Relaxed crystal structures

Sr6Zn3Ga2Ge2Se16 (I213), relaxed in r2SCAN+rVV10:
{"group": "I2_13", "cell": {"a": 14.53}, "sites": [["Sr", "12b", 0.2364, 0, 0.25], ["Sr", "12b", 0.5173, 0, 0.25], ["Zn", "12b", 0.8707, 0, 0.25], ["Ge", "8a", 0.0249, 0.0249, 0.0249], ["Ga", "8a", 0.2758, 0.2758, 0.2758], ["Se", "8a", 0.1167, 0.1167, 0.1167], ["Se", "8a", 0.3681, 0.3681, 0.3681], ["Se", "24c", 0.1129, 0.9352, 0.9195], ["Se", "24c", 0.183, 0.3636, 0.1688]]}

Sr6Zn3Ga2Sn2Se16 (I213), relaxed in r2SCAN+rVV10:
{"group": "I2_13", "cell": {"a": 14.656}, "sites": [["Sr", "12b", 0.2391, 0, 0.25], ["Sr", "12b", 0.5189, 0, 0.25], ["Zn", "12b", 0.8649, 0, 0.25], ["Sn", "8a", 0.0253, 0.0253, 0.0253], ["Ga", "8a", 0.2751, 0.2751, 0.2751], ["Se", "8a", 0.1226, 0.1226, 0.1226], ["Se", "8a", 0.3672, 0.3672, 0.3672], ["Se", "24c", 0.1168, 0.929, 0.9137], ["Se", "24c", 0.1831, 0.3636, 0.1687]]}

BaLa2ZnTeSe4 (I4/mcm), relaxed in r2SCAN+rVV10:
{"group": "I4/mcm", "cell": {"a": 8.478, "c": 14.165}, "sites": [["Ba", "4a", 0, 0, 0.25], ["La", "8h", 0.1554, 0.6554, 0], ["Zn", "4b", 0, 0.5, 0.25], ["Te", "4c", 0, 0, 0], ["Se", "16l", 0.15, 0.65, 0.636]]}

Sr6Zn3In2Sn2Se16 (I213), relaxed in r2SCAN+rVV10:
{"group": "I2_13", "cell": {"a": 14.775}, "sites": [["Sr", "12b", 0.2374, 0, 0.25], ["Sr", "12b", 0.5161, 0, 0.25], ["Zn", "12b", 0.8707, 0, 0.25], ["Sn", "8a", 0.0243, 0.0243, 0.0243], ["In", "8a", 0.2755, 0.2755, 0.2755], ["Se", "8a", 0.1214, 0.1214, 0.1214], ["Se", "8a", 0.3733, 0.3733, 0.3733], ["Se", "24c", 0.1169, 0.9289, 0.9136], ["Se", "24c", 0.1765, 0.3675, 0.1631]]}

BaSm2ZnSe5 (I4/mcm), relaxed in r2SCAN+rVV10:
{"group": "I4/mcm", "cell": {"a": 8.078, "c": 14.128}, "sites": [["Ba", "4a", 0, 0, 0.25], ["Sm", "8h", 0.1583, 0.6583, 0], ["Zn", "4b", 0, 0.5, 0.25], ["Se", "4c", 0, 0, 0], ["Se", "16l", 0.1513, 0.6513, 0.6333]]}

BaLa2ZnSe4S (I4/mcm), relaxed in r2SCAN+rVV10:
{"group": "I4/mcm", "cell": {"a": 8.141, "c": 14.334}, "sites": [["Ba", "4a", 0, 0, 0.25], ["La", "8h", 0.1623, 0.6623, 0], ["Zn", "4b", 0, 0.5, 0.25], ["S", "4c", 0, 0, 0], ["Se", "16l", 0.1533, 0.6533, 0.6378]]}

BaLa2ZnSe5 (Pnma), relaxed in r2SCAN+rVV10:
{"group": "Pnma", "cell": {"a": 15.454, "b": 7.361, "c": 9.004}, "sites": [["Ba", "4c", 0.9032, 0.25, 0.9066], ["La", "4c", 0.291, 0.25, 0.1198], ["La", "4c", 0.0762, 0.25, 0.4122], ["Zn", "4c", 0.6509, 0.25, 0.6794], ["Se", "8d", 0.4386, 0.9902, 0.1854], ["Se", "8d", 0.2229, 0.5089, 0.3515], ["Se", "4c", 0.0916, 0.25, 0.069]]}

BaLa2MgSe5 (Pnma), relaxed in r2SCAN+rVV10:
{"group": "Pnma", "cell": {"a": 15.618, "b": 7.392, "c": 9.078}, "sites": [["Ba", "4c", 0.9085, 0.25, 0.8982], ["La", "4c", 0.2911, 0.25, 0.1276], ["La", "4c", 0.0745, 0.25, 0.4099], ["Mg", "4c", 0.6556, 0.25, 0.6834], ["Se", "8d", 0.4383, 0.9915, 0.1826], ["Se", "8d", 0.2207, 0.5081, 0.3562], ["Se", "4c", 0.0928, 0.25, 0.0733]]}

BaLa2ZnSe5 (P21/c), relaxed in r2SCAN+rVV10:
{"group": "P2_1/n", "cell": {"a": 8.975, "b": 15.716, "c": 7.309, "beta": 89.16}, "sites": [["Ba", "4e", 0.9324, 0.9136, 0.2439], ["La", "4e", 0.1257, 0.2889, 0.2814], ["La", "4e", 0.4151, 0.0773, 0.268], ["Zn", "4e", 0.684, 0.6503, 0.2641], ["Se", "4e", 0.1937, 0.429, 0.9943], ["Se", "4e", 0.1858, 0.4449, 0.5076], ["Se", "4e", 0.3293, 0.2073, 0.5894], ["Se", "4e", 0.4111, 0.2424, 0.0926], ["Se", "4e", 0.0747, 0.1006, 0.228]]}
